Relaxed surfaces of MgHo2Te4 (Fd-3m)

Miller indices refer to the conventional cell with roughly a = 12.4 Å. A slab's termination, or an adsorbate's site, needn't be the most stable one. Unless it was free, the lattice is the bulk crystal's, which may come from another functional.

A (100) slab (16 Ho, 8 Mg and 32 Te atoms), relaxed in r2SCAN with the first 26 atoms held:
56
Lattice="8.827 0 0 0 17.654 0 0 0 27.8232" pbc="T T F"
Te 2.125 2.207 12.294
Te 6.702 2.207 12.294
Te 2.125 11.034 12.294
Te 6.702 11.034 12.294
Ho 0 0 12.351
Ho 0 4.413 12.351
Te 2.125 6.62 12.409
Te 6.702 6.62 12.409
Ho 0 8.827 12.351
Ho 0 13.24 12.351
Te 2.125 15.447 12.409
Te 6.702 15.447 12.409
Mg 4.413 2.207 13.912
Mg 4.413 11.034 13.912
Te 0 4.495 15.414
Te 0 8.746 15.414
Te 0 13.322 15.414
Te 0 17.573 15.414
Te 4.413 4.495 15.53
Ho 2.207 6.62 15.472
Ho 6.62 6.62 15.472
Te 4.413 8.746 15.53
Te 4.413 13.322 15.53
Ho 2.207 15.447 15.472
Ho 6.62 15.447 15.472
Te 4.413 17.573 15.53
Te 4.413 4.412 8.909
Te 4.413 8.829 8.909
Te 4.413 0.155 8.998
Te 4.413 13.085 8.998
Te 0 0.324 9.219
Te 0 12.916 9.219
Te 0 4.225 9.285
Te 0 9.015 9.285
Ho 2.35 2.358 9.393
Ho 6.477 2.358 9.393
Ho 2.35 10.882 9.393
Ho 6.477 10.882 9.393
Mg 0 15.447 9.798
Mg 4.413 15.447 10.455
Mg 4.413 6.62 10.65
Mg 0 2.466 17.354
Mg 0 10.774 17.354
Mg 0 15.447 17.991
Ho 4.413 0.354 18.425
Ho 4.413 4.51 18.443
Ho 4.413 8.731 18.443
Ho 4.413 12.886 18.425
Te 2.295 6.62 18.523
Te 6.532 6.62 18.523
Te 2.56 15.447 18.608
Te 6.267 15.447 18.608
Te 2.295 2.283 18.908
Te 6.532 2.283 18.908
Te 2.295 10.957 18.908
Te 6.532 10.957 18.908

A (111) slab (16 Ho, 8 Mg and 32 Te atoms), relaxed in r2SCAN:
56
Lattice="8.827 0 0 0 15.2888 0 0 0 29.7544" pbc="T T F"
Ho 6.62 3.717 8.414
Te 2.207 8.996 9.227
Te 0.142 12.757 9.322
Te 4.271 12.757 9.322
Te 0.03 5.021 9.539
Te 4.383 5.021 9.539
Te 6.62 8.879 9.502
Te 2.207 1.326 9.647
Te 6.62 1.186 9.653
Mg 6.62 13.419 10.438
Mg 2.207 6.757 10.689
Ho 0.069 10.243 10.933
Ho 4.344 10.243 10.933
Ho 2.207 13.964 11.124
Ho 6.62 6.488 11.23
Ho 0.087 2.425 11.41
Ho 4.327 2.425 11.41
Te 2.207 11.417 12.824
Te 6.62 3.861 12.891
Te 0.036 7.686 12.912
Te 4.377 7.686 12.912
Te 6.62 11.467 12.862
Te 2.207 3.723 13.196
Te 0.102 15.258 13.176
Te 4.311 15.258 13.176
Mg 2.207 6.372 14.173
Mg 6.62 13.981 14.208
Ho 6.62 9.028 14.718
Ho 2.207 1.165 15.037
Mg 2.207 11.5 15.547
Mg 6.62 3.821 15.582
Te 6.62 6.47 16.558
Te 4.516 10.223 16.578
Te 8.725 10.223 16.578
Te 4.45 2.507 16.843
Te 8.791 2.507 16.843
Te 2.207 6.332 16.863
Te 2.207 14.015 16.893
Te 6.62 14.065 16.93
Ho 4.5 7.768 18.344
Ho 8.74 7.768 18.344
Ho 2.207 3.705 18.525
Ho 6.62 11.517 18.63
Ho 4.483 15.238 18.822
Ho 8.758 15.238 18.822
Mg 6.62 3.435 19.065
Mg 2.207 12.062 19.317
Te 6.62 8.867 20.108
Te 2.207 9.006 20.101
Te 4.444 5.172 20.215
Te 8.797 5.172 20.215
Te 2.207 1.313 20.253
Te 4.556 12.724 20.432
Te 8.685 12.724 20.432
Te 6.62 1.197 20.527
Ho 2.207 6.475 21.34

A (100) slab (24 Ho, 12 Mg and 48 Te atoms), relaxed in r2SCAN with the first 30 atoms held:
84
Lattice="8.827 0 0 0 17.654 0 0 0 34.0649" pbc="T T F"
Mg 4.413 2.207 13.912
Mg 4.413 11.034 13.912
Te 0 4.495 15.414
Te 0 8.746 15.414
Te 0 13.322 15.414
Te 0 17.573 15.414
Te 4.413 4.495 15.53
Ho 2.207 6.62 15.472
Ho 6.62 6.62 15.472
Te 4.413 8.746 15.53
Te 4.413 13.322 15.53
Ho 2.207 15.447 15.472
Ho 6.62 15.447 15.472
Te 4.413 17.573 15.53
Mg 0 2.207 17.032
Mg 0 11.034 17.032
Te 2.288 6.62 18.535
Te 6.539 6.62 18.535
Te 2.288 15.447 18.535
Te 6.539 15.447 18.535
Ho 4.413 0 18.593
Ho 4.413 4.413 18.593
Ho 4.413 8.827 18.593
Ho 4.413 13.24 18.593
Te 2.288 2.207 18.65
Te 6.539 2.207 18.65
Te 2.288 11.034 18.65
Te 6.539 11.034 18.65
Mg 0 6.62 20.153
Mg 0 15.447 20.153
Te 4.413 4.363 8.918
Te 4.413 8.881 8.915
Te 4.413 0.195 9.095
Te 4.413 13.051 9.09
Te 0 0.33 9.242
Te 0 12.913 9.24
Te 0 4.261 9.294
Te 0 8.986 9.29
Ho 2.331 2.342 9.521
Ho 6.496 2.342 9.521
Ho 2.333 10.904 9.518
Ho 6.494 10.904 9.518
Mg 0 15.449 10.021
Mg 4.413 6.623 10.538
Mg 4.413 15.449 10.484
Ho 0 4.544 12.267
Ho 0 8.704 12.261
Te 2.056 15.445 12.252
Te 6.771 15.445 12.252
Ho 0 0.155 12.401
Te 2.207 6.628 12.407
Te 6.62 6.628 12.407
Ho 0 13.089 12.395
Te 2.103 2.288 12.464
Te 6.724 2.288 12.464
Te 2.106 10.958 12.463
Te 6.721 10.958 12.463
Te 4.413 0.014 21.629
Te 0 0.122 21.593
Te 0 4.282 21.592
Te 4.413 4.381 21.642
Te 0 8.914 21.624
Te 0 13.159 21.623
Ho 2.147 11.034 21.672
Ho 6.68 11.034 21.672
Ho 2.268 2.204 21.788
Ho 6.559 2.204 21.788
Te 4.413 8.955 21.868
Te 4.413 13.121 21.851
Mg 4.413 6.443 23.581
Mg 4.413 15.616 23.583
Mg 4.413 11.02 24.123
Ho 0 0.055 24.547
Ho 0 4.354 24.544
Ho 0 8.524 24.557
Ho 0 13.547 24.556
Te 2.098 2.203 24.76
Te 6.729 2.203 24.76
Te 1.849 11.038 24.836
Te 6.978 11.038 24.836
Te 2.086 6.545 25.081
Te 6.741 6.545 25.081
Te 2.088 15.521 25.085
Te 6.739 15.521 25.085
